Relaxed point defects in TaMg2Ag3O6 (C2/m)

Each is one defect in a periodic cell, named by the atoms that it adds and removes. Nearby atoms may have rearranged, and its site needn't be the most stable one. Unless it was free, the lattice is the bulk crystal's, which may come from another functional.

One O vacancy (Ag18Mg12O35Ta6, charge +2), loosely relaxed in r2SCAN:
71
Lattice="7.1325 0 -6.2351 -5.3477 9.2527 0 8.9106 0 6.2352" pbc="T T T"
O 6.264 1.465 -5.178
O 3.612 6.123 -5.194
Ag 0.915 7.62 -3.202
Ag 3.57 0.03 -3.069
Ag 8.933 0.031 -3.111
Ag 6.202 1.559 -3.084
Ag 8.94 3.044 -3.107
Ag 3.568 3.068 -3.094
Ag 0.907 4.589 -3.102
Ag 6.27 4.655 -3.136
Ag 3.595 6.156 -3.105
Ag 6.245 7.793 -3.122
O 0.766 1.486 -1.069
O 6.368 4.71 -1.075
O 0.951 7.599 -1.112
O 14.309 0.013 -1.042
O 11.539 1.493 -0.979
O 3.57 3.066 -0.98
O 8.864 3.145 -1.026
O 0.997 4.568 -1.014
O 11.662 4.632 -1.042
O 3.563 6.047 -1.016
O -1.787 6.139 -0.996
O 8.887 6.114 -1.03
O 6.19 7.802 -1.039
O 3.606 9.239 -1.012
O 3.673 0.089 -0.922
O 6.113 1.489 -0.94
Mg 2.511 1.548 -0.154
Mg 5.425 3.231 -0.18
Ta 0.135 9.019 -0.235
Ta 10.699 0.02 0.017
Mg 8.01 1.556 0.023
Mg 13.352 1.551 0.031
Mg -0.032 3.062 0.014
Mg 10.691 3.083 0.019
Ta 2.684 4.604 0.021
Ta 13.355 4.63 -0.003
Ta 8.063 4.655 0.023
Mg 0.005 6.059 0.047
Mg 5.379 6.183 0.013
Mg 10.712 6.178 -0.018
Mg -2.681 7.729 0.049
Mg 2.77 7.652 0.043
Mg 8 7.716 -0.008
Ta 10.653 9.243 -0.002
O 1.709 0.046 1.03
O 9.797 1.482 1.042
O 1.857 3.087 1.046
O 7.116 3.154 1.009
O -0.961 4.596 1.037
O 4.42 4.564 1.033
O 9.75 4.628 1.045
O 1.836 6.081 1.045
O -0.793 7.841 1.018
O 9.822 7.754 0.991
O 1.617 9.239 1.015
O 12.516 3.172 1.058
O 7.176 6.109 1.053
O 4.508 7.757 1.056
O 7.04 9.243 1.071
Ag 7.06 0.028 3.11
Ag 9.747 1.548 3.101
Ag 4.518 1.66 3.1
Ag 7.097 3.091 3.099
Ag 4.467 4.605 3.109
Ag 1.799 6.179 3.132
Ag 7.135 6.186 3.145
Ag 4.471 7.708 3.133
O 7.068 3.152 5.191
O 4.443 7.796 5.21

One O vacancy (Ag18Mg12O35Ta6, charge +1, atomic moments summing to 0.6 μB), loosely relaxed in r2SCAN:
71
Lattice="7.1325 0 -6.2351 -5.3477 9.2527 0 8.9106 0 6.2352" pbc="T T T"
O 6.268 1.467 -5.175
O 3.611 6.121 -5.194
Ag 0.91 7.647 -3.179
Ag 3.569 0.033 -3.069
Ag 8.94 0.031 -3.113
Ag 6.206 1.565 -3.071
Ag 8.948 3.042 -3.111
Ag 3.565 3.067 -3.087
Ag 6.262 4.646 -3.123
Ag 3.588 6.167 -3.111
Ag 6.245 7.76 -3.121
O 0.796 1.487 -1.056
O 6.347 4.683 -1.055
O 0.918 7.666 -1.082
O 14.312 0.009 -1.029
O 11.545 1.485 -1.038
O 3.567 3.08 -0.972
O 8.866 3.143 -1.028
O 0.988 4.594 -1.028
O 11.663 4.633 -1.033
O -1.798 6.128 -1.008
O 3.545 6.072 -1.029
O 8.888 6.116 -1.032
O 6.202 7.785 -1.035
O 3.611 9.247 -1.018
O 3.668 0.084 -0.919
O 6.118 1.495 -0.925
Mg 2.548 1.55 -0.083
Mg 5.407 3.201 -0.091
Ta 0.11 9.067 -0.135
Ta 10.715 0.036 -0.025
Mg 13.353 1.549 0.017
Mg 8.02 1.554 0.032
Mg -0.024 3.072 0.011
Mg 10.696 3.078 -0.004
Ta 2.683 4.615 0.021
Ta 8.055 4.646 0.013
Ta 13.355 4.625 0
Mg 0 6.078 0.034
Mg 5.372 6.189 0.011
Mg 10.71 6.176 -0.016
Mg -2.681 7.722 0.04
Mg 2.765 7.671 0.038
Mg 8.007 7.715 0.003
Ta 10.662 9.248 -0.004
O 1.697 0.022 1.031
O 9.823 1.485 1.036
O 1.821 3.121 1.034
O 7.152 3.159 1.021
O -0.963 4.606 1.043
O 4.406 4.613 1.028
O 9.751 4.627 1.036
O 1.83 6.095 1.038
O 7.18 6.109 1.049
O -0.812 7.78 1.02
O 4.515 7.771 1.043
O 9.831 7.755 1.003
O 1.679 9.224 1.023
O 12.513 3.162 1.055
O 7.043 9.252 1.065
Ag 4.48 1.541 2.911
Ag 7.071 0.022 3.12
Ag 9.765 1.55 3.104
Ag 7.079 3.063 3.113
Ag 4.463 4.579 3.115
Ag 9.811 4.599 3.122
Ag 1.798 6.181 3.126
Ag 7.128 6.176 3.137
Ag 4.47 7.712 3.118
O 7.079 3.151 5.208
O 4.437 7.791 5.202

One Ag vacancy (Ag17Mg12O36Ta6, charge -1), loosely relaxed in r2SCAN:
71
Lattice="7.1325 0 -6.2351 -5.3477 9.2527 0 8.9106 0 6.2352" pbc="T T T"
Ta 7.095 0.059 -6.158
Ta 4.458 4.633 -6.231
O 6.268 1.48 -5.221
O 3.6 6.11 -5.203
Ag 8.908 0.002 -3.114
Ag 3.556 3.072 -3.127
Ag 8.915 3.07 -3.117
Ag 0.89 4.628 -3.114
Ag 6.237 4.634 -3.116
Ag 3.568 6.185 -3.115
Ag 0.893 7.705 -3.118
Ag 6.233 7.713 -3.142
O 3.634 0.004 -1.047
O 0.87 1.485 -1.031
O 6.212 1.479 -1.014
O 11.555 1.481 -1.03
O 3.525 3.146 -1.044
O 8.883 3.145 -1.032
O 0.953 4.623 -1.024
O 6.314 4.63 -1.033
O 11.657 4.63 -1.036
O -1.822 6.107 -1.034
O 3.53 6.108 -1.027
O 8.874 6.104 -1.034
O 0.864 7.757 -1.037
O 6.195 7.769 -1.042
O 3.639 9.246 -1.032
O 8.975 9.235 -1.042
Ta 5.38 0.055 -0.081
Mg 2.674 1.534 -0.001
Mg 8.007 1.534 -0.015
Mg 13.385 1.54 0.015
Mg -0.012 3.069 0.024
Mg 5.353 3.065 -0.026
Mg 10.696 3.086 -0.002
Ta 2.67 4.617 -0.005
Ta 8.025 4.622 -0.002
Mg -0.007 6.19 0.018
Mg 5.349 6.164 -0.001
Mg 10.7 6.195 -0.019
Mg -2.675 7.731 -0.002
Mg 2.672 7.706 0.012
Mg 8.024 7.71 -0.013
Ta 5.348 9.25 -0.002
O 1.71 0.002 1.042
O 4.476 1.481 1.029
O 9.834 1.481 1.028
O 1.821 3.146 1.035
O 12.506 3.146 1.027
O 7.173 3.15 1.035
O -0.969 4.631 1.037
O 4.389 4.614 1.023
O 9.736 4.633 1.031
O 1.823 6.099 1.032
O 7.167 6.111 1.026
O -0.856 7.781 1.021
O 4.499 7.767 1.038
O 9.83 7.761 1.035
O 1.718 9.231 1.037
O 7.053 9.246 1.029
Ag 12.48 0.002 3.11
Ag 4.449 1.535 3.111
Ag 9.812 1.538 3.123
Ag 7.127 3.065 3.119
Ag 4.455 4.623 3.112
Ag 1.781 6.178 3.116
Ag 7.129 6.188 3.116
Ag 4.455 7.712 3.135
Ag 1.781 9.222 3.115
O 7.085 3.154 5.202
O 4.417 7.784 5.208

One Ta vacancy (Ag18Mg12O36Ta5, charge -5), relaxed in r2SCAN:
71
Lattice="7.1325 0 -6.2351 -5.3477 9.2527 0 8.9106 0 6.2352" pbc="T T T"
O 3.616 6.081 -5.186
O 6.114 1.762 -5.059
Ag 6.229 1.546 -3.107
Ag 3.572 3.029 -3.133
Ag 8.882 3.024 -3.107
Ag 6.238 4.578 -3.132
Ag 3.551 6.212 -3.114
Ag 0.873 7.677 -3.112
Ag 6.243 7.698 -3.114
Ag 3.61 9.246 -3.117
O 13.963 0.006 -1.171
O 1.058 1.83 -1.18
O 8.841 6.066 -1.062
O 3.694 0.003 -1.044
O 6.233 1.468 -1.028
O 11.468 1.506 -1.037
O 8.851 3.131 -1.027
O 3.604 3.188 -1.029
O 6.307 4.613 -1.041
O 11.65 4.585 -1.025
O 0.979 4.705 -1.023
O -1.775 6.094 -1.014
O 3.539 6.122 -1.024
O 6.134 7.726 -1.02
O 0.886 7.792 -1.029
O 3.608 9.248 -1.031
Ta 5.336 0.002 0.023
Mg 2.559 1.464 -0.003
Mg 8.021 1.533 -0.004
Mg 13.492 1.483 0.007
Mg -0.013 2.94 0.005
Mg 5.372 3.09 -0.011
Mg 10.684 3.075 -0.004
Ta 2.661 4.59 -0.032
Ta 8.036 4.662 0.028
Mg 0.012 6.176 0
Mg 5.325 6.161 0.006
Mg 10.71 6.312 -0.012
Mg 2.675 7.718 -0.001
Mg -2.795 7.769 -0.011
Mg 8.137 7.787 -0.001
Ta 5.36 9.249 -0.029
O 7.088 0.002 1.026
O 4.562 1.526 1.015
O 9.81 1.459 1.023
O 7.157 3.129 1.019
O 12.472 3.156 1.009
O 9.716 4.544 1.02
O 4.389 4.638 1.037
O -0.955 4.667 1.022
O 1.845 6.12 1.023
O 7.093 6.063 1.025
O -0.773 7.745 1.031
O 4.464 7.783 1.023
O 7.002 9.249 1.038
O 1.856 3.185 1.058
O 9.639 7.421 1.174
O -3.268 9.246 1.167
Ag 7.087 0.006 3.112
Ag 4.454 1.555 3.108
Ag 9.825 1.574 3.106
Ag 7.145 3.04 3.109
Ag 9.804 4.625 3.116
Ag 4.458 4.673 3.128
Ag 1.814 6.227 3.102
Ag 7.124 6.222 3.128
Ag 4.467 7.705 3.102
Ag 7.13 9.252 3.115
O 4.583 7.49 5.054
O 7.08 3.171 5.181
Ta 6.237 4.626 6.233

One interstitial O atom (Ag18Mg12O37Ta6, charge -2), relaxed in r2SCAN:
73
Lattice="7.1325 0 -6.2351 -5.3477 9.2527 0 8.9106 0 6.2352" pbc="T T T"
Ta 1.797 9.226 -6.177
O 3.598 6.05 -5.239
O 6.308 1.463 -5.138
Ag 3.562 3.055 -3.169
Ag 8.883 3.069 -3.156
Ag 6.24 4.542 -3.162
Ag 3.531 6.146 -3.148
Ag 6.107 7.381 -3.118
Ag 3.65 9.234 -3.149
Ag 6.244 1.468 -3.007
Ag 0.89 7.737 -3.011
Ag -1.706 9.231 -3.021
O 8.887 3.123 -1.058
O 3.497 3.197 -1.118
O 0.957 4.62 -1.066
O 6.329 4.603 -1.065
O 11.649 4.594 -1.057
O -1.856 6.016 -1.125
O 3.523 6.115 -1.058
O 3.746 9.238 -1.092
O 0.854 1.455 -1.022
O 11.585 1.466 -0.993
O 8.901 6.098 -1.034
O 6.239 7.736 -0.993
O 9.022 9.222 -0.956
O 6.207 1.437 -0.928
O 0.85 7.794 -0.933
O -1.661 9.236 -0.941
Mg 2.693 1.531 -0.082
Mg 8.046 1.502 -0.066
Mg 5.347 3.062 -0.087
Mg 0.001 6.157 -0.087
Mg -2.657 7.685 -0.079
Mg 2.692 7.716 -0.069
Mg 13.394 1.504 0.021
Mg 10.709 3.047 -0.014
Mg 0.003 3.055 -0.022
Ta 2.675 4.626 -0.005
Ta 8.029 4.593 -0.02
Mg 10.705 6.141 -0.006
Mg 5.357 6.165 -0.027
Mg 8.049 7.689 0.017
Ta 5.403 9.229 -0.004
Ta 0.006 9.235 0.459
O 4.38 1.687 0.938
O -0.973 7.529 0.933
O 9.867 1.47 1.026
O 1.803 3.146 0.987
O 12.522 3.109 1.003
O 7.193 3.158 1.027
O -0.963 4.574 0.98
O 4.398 4.639 0.981
O 9.749 4.597 1.008
O 1.826 6.08 1.023
O 7.183 6.084 0.999
O 4.521 7.743 1.027
O -3.616 9.23 1.03
O 1.96 9.237 0.951
O 9.873 7.729 1.097
O 7.091 9.225 1.092
O -0.009 9.229 2.399
Ag 9.845 1.531 3.114
Ag 4.325 1.824 3.121
Ag 7.127 3.009 3.105
Ag 9.804 4.612 3.091
Ag 4.446 4.658 3.082
Ag 1.779 6.192 3.109
Ag 7.135 6.153 3.06
Ag 4.497 7.681 3.115
Ag 2.096 9.226 3.135
O 7.1 3.077 5.194
O 4.42 7.743 5.218
Ta 6.243 4.594 6.201

One interstitial O atom (Ag18Mg12O37Ta6, charge -1, atomic moments summing to 0.9 μB), loosely relaxed in r2SCAN:
73
Lattice="7.1325 0 -6.2351 -5.3477 9.2527 0 8.9106 0 6.2352" pbc="T T T"
Ta 1.806 9.224 -6.176
O 3.613 6.053 -5.228
O 6.313 1.461 -5.145
Ag 3.562 3.044 -3.163
Ag 6.243 4.519 -3.161
Ag 8.877 3.069 -3.149
Ag 3.53 6.138 -3.144
Ag 6.153 7.348 -3.127
Ag 3.619 9.232 -3.136
Ag 6.243 1.461 -3.023
Ag 0.891 7.731 -3.028
Ag -1.716 9.229 -3.031
O 8.888 3.12 -1.062
O 3.515 3.179 -1.103
O 0.973 4.607 -1.066
O 6.336 4.613 -1.077
O 11.66 4.595 -1.062
O -1.84 6.031 -1.108
O 3.534 6.111 -1.061
O 3.715 9.236 -1.075
O 0.864 1.449 -1.023
O 11.577 1.47 -1.017
O 8.906 6.098 -1.041
O 6.233 7.737 -1.017
O 9.025 9.223 -0.965
O 6.196 1.424 -0.943
O 0.843 7.798 -0.949
O -1.646 9.231 -0.931
Mg 2.691 1.535 -0.065
Mg 5.366 3.078 -0.099
Mg 0.018 6.14 -0.095
Mg -2.657 7.673 -0.059
Mg 2.683 7.719 -0.052
Mg 8.034 1.5 -0.048
Mg 13.396 1.505 0.017
Mg 0.014 3.049 -0.019
Mg 10.708 3.048 -0.012
Ta 2.687 4.623 -0.009
Ta 8.04 4.601 -0.019
Mg 10.713 6.143 -0.009
Mg 5.361 6.168 -0.02
Mg 8.05 7.691 0.012
Ta 5.394 9.234 -0.013
Ta -0.014 9.233 0.377
O 9.858 1.463 1.024
O 4.428 1.686 0.952
O 1.824 3.143 1.004
O 12.524 3.111 1.005
O 7.194 3.154 1.019
O -0.953 4.572 0.989
O 4.407 4.64 0.991
O 9.753 4.597 1.007
O 1.834 6.08 1.02
O 7.186 6.085 1
O -0.921 7.529 0.957
O 4.515 7.752 1.025
O -3.599 9.227 1.033
O 1.876 9.233 0.996
O 9.877 7.73 1.089
O 7.08 9.227 1.079
O -0.234 9.24 2.436
Ag 9.831 1.52 3.113
Ag 4.364 1.872 3.106
Ag 7.155 3.04 3.101
Ag 9.813 4.603 3.09
Ag 4.465 4.695 3.084
Ag 1.805 6.172 3.106
Ag 7.145 6.163 3.068
Ag 4.486 7.702 3.113
Ag 2.007 9.226 3.148
O 7.108 3.084 5.19
O 4.429 7.747 5.214
Ta 6.25 4.588 6.203

One interstitial Ag atom (Ag19Mg12O36Ta6, charge +1), loosely relaxed in r2SCAN:
73
Lattice="7.1325 0 -6.2351 -5.3477 9.2527 0 8.9106 0 6.2352" pbc="T T T"
O 6.293 1.479 -5.202
O 3.615 6.09 -5.212
Ag 6.257 1.535 -3.124
Ag 8.861 3.105 -3.133
Ag 3.782 3.169 -3.122
Ag 6.291 4.621 -3.126
Ag 0.925 4.789 -3.128
Ag 3.527 6.158 -3.129
Ag 6.019 7.541 -3.142
Ag 0.896 7.751 -3.125
Ag 3.519 9.248 -3.115
O 11.555 1.477 -1.056
O 6.201 7.764 -1.053
O 3.623 0 -1.041
O 8.972 0 -1.017
O 0.865 1.488 -1.032
O 6.19 1.48 -1.039
O 3.542 3.156 -1.045
O 8.889 3.15 -1.049
O 0.976 4.642 -1.046
O 6.323 4.627 -1.04
O 11.67 4.613 -1.047
O -1.803 6.103 -1.048
O 3.538 6.106 -1.043
O 8.885 6.111 -1.038
O 0.845 7.775 -1.039
O 8.96 9.249 -0.997
Ta 5.328 -0.001 -0.011
Mg 2.668 1.538 0.005
Mg 13.387 1.544 0.029
Mg 8.012 1.561 -0.048
Mg 0.004 3.079 0.005
Mg 5.354 3.082 0
Mg 10.711 3.091 -0.005
Ta 2.68 4.628 -0.002
Ta 8.034 4.625 -0.015
Mg 0.009 6.171 0.004
Mg 5.357 6.156 -0.007
Mg 10.704 6.171 0.008
Mg -2.681 7.711 0.009
Mg 2.665 7.693 -0.044
Mg 8.037 7.704 0.037
Ta 5.369 9.25 -0.036
O 7.016 0.002 1.044
O 4.47 1.485 1.026
O 9.866 1.503 1.023
O 7.183 3.137 1.024
O 12.537 3.142 1.028
O 1.821 3.154 1.022
O -0.951 4.624 1.027
O 4.393 4.616 1.034
O 9.744 4.633 1.03
O 1.833 6.118 1.032
O 7.178 6.102 1.031
O -0.873 7.762 1.026
O 4.51 7.755 1.031
O 9.856 7.773 1.035
O -3.648 9.249 1.037
O 7.035 9.247 1.04
Ag 8.746 0.064 2.567
Ag 12.462 0.001 3.119
Ag 4.238 1.642 3.094
Ag 7.167 3.011 3.105
Ag 4.46 4.495 3.111
Ag 7.283 6.1 3.113
Ag 1.809 6.216 3.116
Ag 10.203 2.073 3.185
Ag 4.776 7.231 3.17
Ag 0.971 9.211 3.277
O 7.105 3.135 5.188
O 4.428 7.758 5.206
Ta 8.916 0 6.194
Ta 6.257 4.622 6.213

One interstitial Mg atom (Ag18Mg13O36Ta6, charge +2), relaxed in r2SCAN:
73
Lattice="7.1325 0 -6.2351 -5.3477 9.2527 0 8.9106 0 6.2352" pbc="T T T"
O 6.286 1.479 -5.193
O 3.611 6.102 -5.196
Ag 6.248 1.544 -3.118
Ag 3.694 3.136 -3.102
Ag 8.883 3.107 -3.12
Ag 6.264 4.612 -3.104
Ag 0.916 4.734 -3.103
Ag 3.559 6.151 -3.118
Ag 6.115 7.575 -3.142
Ag 0.897 7.732 -3.12
Ag 3.55 9.25 -3.136
O 8.982 0.001 -1.04
O 14.298 0.002 -0.991
O 0.854 1.486 -1.022
O 6.191 1.473 -1.033
O 11.55 1.528 -1.045
O 3.538 3.142 -1.022
O 8.904 3.169 -1.037
O 0.976 4.636 -1.026
O 6.317 4.626 -1.017
O 11.661 4.623 -1.021
O -1.812 6.109 -1.026
O 3.557 6.086 -1.034
O 8.878 6.115 -1.026
O 6.202 7.724 -1.042
O 0.843 7.777 -1.036
O -1.706 9.251 -1.043
Ta 10.777 0.001 -0.168
Mg 7.997 1.602 -0.147
Mg 2.647 7.653 -0.144
Ta 0.004 0.002 -0.002
Mg 2.668 1.543 0.012
Mg 13.393 1.565 0.05
Mg -0.002 3.087 0.012
Mg 5.352 3.087 0.015
Mg 10.69 3.107 0.043
Ta -2.664 4.625 0.003
Ta 2.675 4.613 0.019
Ta 8.02 4.641 0.005
Mg 5.338 6.15 0.043
Mg 0.003 6.162 0.019
Mg 10.7 6.167 0.02
Mg -2.681 7.702 0.018
Ta -0.038 9.25 -0.027
Mg 8.046 7.694 0.051
O 1.713 -0.001 1.027
O 12.344 0.002 1.021
O 4.501 1.47 1.036
O 1.821 3.142 1.039
O 7.186 3.13 1.028
O 12.512 3.14 1.05
O -0.962 4.622 1.047
O 1.837 6.123 1.032
O -0.845 7.777 1.036
O 9.849 7.777 1.043
O 9.792 1.414 1.06
O 4.387 4.622 1.064
O 9.728 4.631 1.058
O 7.161 6.116 1.054
O 4.447 7.842 1.065
O 1.757 9.248 1.066
Mg 8.805 0.007 1.997
Ag 12.462 0.004 3.103
Ag 4.326 1.633 3.093
Ag 7.152 3.051 3.114
Ag 4.453 4.541 3.141
Ag 7.241 6.122 3.136
Ag 1.802 6.19 3.122
Ag 10.066 1.918 3.195
Ag 4.704 7.352 3.197
Ag 1.248 9.237 3.243
O 7.094 3.143 5.201
O 4.419 7.768 5.217

One interstitial Mg atom (Ag18Mg13O36Ta6, charge +1, atomic moments summing to 0.7 μB), loosely relaxed in r2SCAN:
73
Lattice="7.1325 0 -6.2351 -5.3477 9.2527 0 8.9106 0 6.2352" pbc="T T T"
O 6.318 1.505 -5.16
O 3.623 6.092 -5.195
Ag 8.927 0.003 -3.156
Ag 6.246 1.56 -3.116
Ag 3.67 3.126 -3.097
Ag 8.898 3.126 -3.12
Ag 6.268 4.621 -3.108
Ag 0.908 4.709 -3.104
Ag 3.564 6.145 -3.125
Ag 6.125 7.565 -3.145
Ag 0.89 7.712 -3.118
O 9.007 0.007 -1.095
O 6.16 1.508 -1.062
O 0.813 7.75 -1.065
O 3.643 0 -1.043
O 0.866 1.484 -0.988
O 11.564 1.524 -1.035
O 3.533 3.151 -1.022
O 8.907 3.175 -1.046
O 0.972 4.625 -1.028
O 6.316 4.642 -1.024
O 11.661 4.617 -1.022
O -1.816 6.101 -1.031
O 3.56 6.085 -1.048
O 8.885 6.115 -1.004
O 6.217 7.73 -1.036
O 14.307 0.004 -0.863
Mg 7.991 1.595 -0.192
Mg 2.645 7.667 -0.201
Ta 10.768 0 -0.147
Ta 5.339 0.002 -0.018
Mg 2.681 1.539 0.01
Mg 0.007 3.083 0.028
Mg 5.348 3.096 0.002
Mg 10.687 3.092 0.046
Ta -2.66 4.615 -0.007
Ta 2.669 4.626 0.024
Ta 8.02 4.641 0.004
Mg 0.001 6.162 0.006
Mg 5.336 6.166 0.036
Mg 10.708 6.162 0.036
Mg -2.67 7.708 0.021
Ta -5.338 9.251 0.004
Mg 13.405 1.559 0.096
Mg 8.057 7.694 0.092
O 7.124 0.002 0.892
O 1.743 0.001 1.039
O 9.774 1.403 1.033
O 4.505 1.475 1.025
O 7.182 3.133 1.006
O 1.833 3.151 1.045
O -0.956 4.628 1.045
O 1.835 6.132 1.007
O -0.841 7.777 1.022
O 4.424 7.85 1.028
O 12.507 3.139 1.055
O 4.391 4.633 1.058
O 9.73 4.616 1.059
O 7.154 6.113 1.058
O 9.878 7.748 1.075
O 6.987 9.25 1.052
Mg 8.706 -0.001 1.986
Ag 12.443 0 3.125
Ag 4.342 1.648 3.094
Ag 7.16 2.951 3.111
Ag 4.46 4.554 3.137
Ag 7.221 6.112 3.135
Ag 1.818 6.294 3.123
Ag 10.033 1.885 3.198
Ag 4.68 7.368 3.198
Ag 1.182 9.23 3.329
O 7.1 3.134 5.22
O 4.431 7.767 5.252

One interstitial Ta atom (Ag18Mg12O36Ta7, charge +5), loosely relaxed in r2SCAN:
73
Lattice="7.1325 0 -6.2351 -5.3477 9.2527 0 8.9106 0 6.2352" pbc="T T T"
Ta 7.108 0.023 -6.184
O 3.592 6.103 -5.21
O 6.306 1.507 -5.133
Ag 3.598 0.081 -3.151
Ag 9.036 0.149 -3.199
Ag 3.653 5.965 -3.187
Ag 0.694 7.698 -3.174
Ag 6.285 1.524 -3.058
Ag 3.558 3.014 -3.146
Ag 8.895 3.044 -3.081
Ag 6.18 4.517 -3.088
Ag 0.933 4.627 -3.053
Ag 6.231 7.694 -3.098
Mg 2.696 7.697 -1.321
O 9.023 0.076 -1.103
O 11.591 1.568 -1.069
O 3.583 6.018 -1.086
O 0.801 7.753 -1.062
O -1.774 9.237 -1.064
O 6.269 1.406 -0.963
O 0.817 1.491 -1.029
O 3.568 3.046 -1.041
O 8.891 3.178 -1
O 6.339 4.565 -1.006
O 0.999 4.697 -0.951
O 11.655 4.657 -1.045
O -1.824 6.138 -1.024
O 6.136 7.759 -0.999
O 14.276 0.031 -0.934
O 8.858 6.116 -0.924
Ta 5.202 0.001 -0.11
Ta 10.795 0.14 -0.138
Ta 2.748 4.465 -0.104
Mg 2.616 1.512 0.014
Mg 8.065 1.57 -0.023
Mg 5.407 3.043 0.049
Mg -0.008 3.11 0.049
Mg 10.695 3.149 0.036
Mg 5.375 6.108 -0.045
Mg -0.046 6.168 0.005
Mg 10.682 6.174 0.045
Mg 7.996 7.699 0.049
Mg 13.415 1.597 0.1
Ta 8.018 4.599 0.115
Mg -2.711 7.681 0.083
O 1.727 0.012 1.021
O 12.345 0.008 1.034
O 4.505 1.444 1.018
O 9.831 1.396 1.043
O 12.498 3.161 1.03
O 9.814 7.785 1.039
O 7.175 3.091 1.097
O 1.849 3.178 1.064
O 9.728 4.617 1.105
O -0.978 4.654 1.067
O 4.338 4.655 1.054
O 7.111 6.1 1.077
O 4.392 7.735 1.084
O -0.791 7.8 1.06
O 1.854 6.205 1.163
O 1.784 9.185 1.152
Ta 2.701 7.718 1.797
Ag 9.766 1.498 3.127
Ag 4.407 1.703 3.072
Ag 4.423 4.682 3.128
Ag 7.215 6.083 3.147
Ag 7.152 3.175 3.163
Ag 6.878 0.4 3.326
Ag 1.534 5.817 3.325
Ag 4.941 7.626 3.322
O 7.116 3.155 5.224
O 4.392 7.783 5.27
Ta 6.232 4.63 6.219

One interstitial Ta atom (Ag18Mg12O36Ta7, charge +4, atomic moments summing to 0.8 μB), loosely relaxed in r2SCAN:
73
Lattice="7.1325 0 -6.2351 -5.3477 9.2527 0 8.9106 0 6.2352" pbc="T T T"
Ta 7.111 0.01 -6.201
O 3.598 6.092 -5.194
O 6.316 1.502 -5.128
Ag 9.057 0.18 -3.188
Ag 3.676 5.941 -3.173
Ag 0.65 7.692 -3.171
Ag 3.563 0.065 -3.137
Ag 6.287 1.525 -3.063
Ag 3.565 3.004 -3.142
Ag 8.907 3.073 -3.079
Ag 6.215 4.53 -3.086
Ag 0.918 4.628 -3.055
Ag 6.231 7.688 -3.096
Mg 2.678 7.702 -1.391
O 9.023 0.064 -1.085
O 11.597 1.559 -1.06
O 3.576 6.033 -1.071
O 0.789 7.757 -1.059
O -1.781 9.245 -1.051
O 6.257 1.421 -0.978
O 0.824 1.493 -1.015
O 3.562 3.051 -1.042
O 8.893 3.173 -0.995
O 6.335 4.574 -1.002
O 11.651 4.646 -1.027
O 0.99 4.684 -0.963
O -1.827 6.134 -1.012
O 6.15 7.758 -0.998
O 14.282 0.033 -0.92
O 8.861 6.113 -0.909
Ta 5.201 0.017 -0.1
Ta 10.804 0.128 -0.122
Ta 2.734 4.467 -0.095
Mg 2.613 1.515 0.025
Mg 8.056 1.578 -0.016
Mg 10.695 3.139 0.046
Mg 5.38 6.118 -0.03
Mg -0.05 6.158 0.007
Mg 13.426 1.589 0.105
Mg -0.008 3.101 0.06
Mg 5.404 3.056 0.051
Ta 8.026 4.613 0.102
Mg 10.686 6.17 0.06
Mg -2.712 7.68 0.092
Mg 8.005 7.699 0.057
O 1.728 0.014 1.038
O 12.363 0.014 1.041
O 9.835 1.401 1.037
O 4.492 1.459 1.019
O 12.506 3.149 1.035
O 4.337 4.653 1.044
O 7.078 0.023 1.145
O 7.171 3.104 1.091
O 1.85 3.166 1.062
O -0.98 4.644 1.069
O 9.731 4.607 1.11
O 7.117 6.099 1.085
O 4.499 7.735 1.121
O -0.79 7.802 1.055
O 9.819 7.78 1.054
O 1.798 6.117 1.153
Ta 2.682 7.716 1.541
Ag 9.776 1.534 3.132
Ag 4.447 1.691 3.082
Ag 4.43 4.668 3.133
Ag 7.153 3.148 3.161
Ag 7.152 6.095 3.155
Ag 6.926 0.318 3.306
Ag 1.591 5.884 3.307
Ag 4.824 7.674 3.299
O 7.119 3.15 5.228
O 4.413 7.773 5.299
Ta 6.23 4.623 6.215

O in place of one Ag atom (Ag17Mg12O37Ta6, charge +1, atomic moments summing to 1.9 μB), loosely relaxed in r2SCAN:
72
Lattice="7.1325 0 -6.2351 -5.3477 9.2527 0 8.9106 0 6.2352" pbc="T T T"
Ta 7.099 0.067 -6.171
O 6.272 1.489 -5.253
O 3.591 6.101 -5.218
Ag 3.615 0.028 -3.116
Ag 8.877 0.044 -3.117
Ag 3.586 3.088 -3.14
Ag 8.902 3.084 -3.139
Ag 6.238 4.59 -3.141
Ag 3.55 6.183 -3.135
Ag 6.204 7.673 -3.068
Ag 0.877 7.78 -3.114
O 6.413 1.194 -2.462
O 6.266 1.421 -1.121
O 11.548 1.476 -1.051
O 8.881 3.14 -1.053
O 3.559 3.158 -1.055
O 0.97 4.616 -1.066
O 6.304 4.626 -1.059
O 11.656 4.629 -1.058
O 8.868 6.11 -1.06
O 8.985 9.235 -1.051
O 8.988 0.015 -1.038
O 0.888 1.478 -1.042
O -1.821 6.119 -1.046
O 3.525 6.125 -1.048
O 0.831 7.788 -1.018
O 6.199 7.768 -1.011
O -1.668 9.245 -1.025
Ta 10.717 0.015 0.009
Mg 13.383 1.547 -0.012
Mg 2.684 1.551 -0.038
Mg 8.084 1.557 0.033
Mg -0.002 3.069 -0.007
Mg 10.701 3.094 -0.023
Mg 5.335 3.153 0.015
Ta 2.668 4.641 -0.023
Ta 8.029 4.641 -0.035
Mg -0.007 6.117 -0.04
Mg 5.343 6.183 0.004
Mg 10.695 6.19 -0.029
Mg -2.744 7.695 -0.046
Mg 2.679 7.724 -0.021
Mg 8.031 7.713 -0.006
Ta -0.078 9.117 0.137
O 1.73 0.007 1.039
O 7.045 0.04 1.008
O 12.41 0.005 1.037
O 4.558 1.507 0.97
O 9.863 1.498 1.039
O 7.153 3.129 0.99
O 1.84 3.156 1.02
O 12.509 3.151 1.017
O -0.965 4.615 1.014
O 9.722 4.632 1.012
O 4.373 4.655 1.031
O 1.802 6.117 1.005
O 7.166 6.097 1.021
O 4.478 7.794 1.045
O 9.843 7.773 1.042
O -0.91 7.693 1.081
Ag 7.138 0.014 3.11
Ag 9.829 1.549 3.124
Ag 4.483 1.571 3.091
Ag 7.125 3.095 3.079
Ag 9.805 4.637 3.089
Ag 4.45 4.651 3.108
Ag 1.783 6.188 3.091
Ag 7.137 6.195 3.105
Ag 4.451 7.744 3.124
O 7.086 3.164 5.16
O 4.403 7.776 5.177
Ta 6.233 4.627 6.219
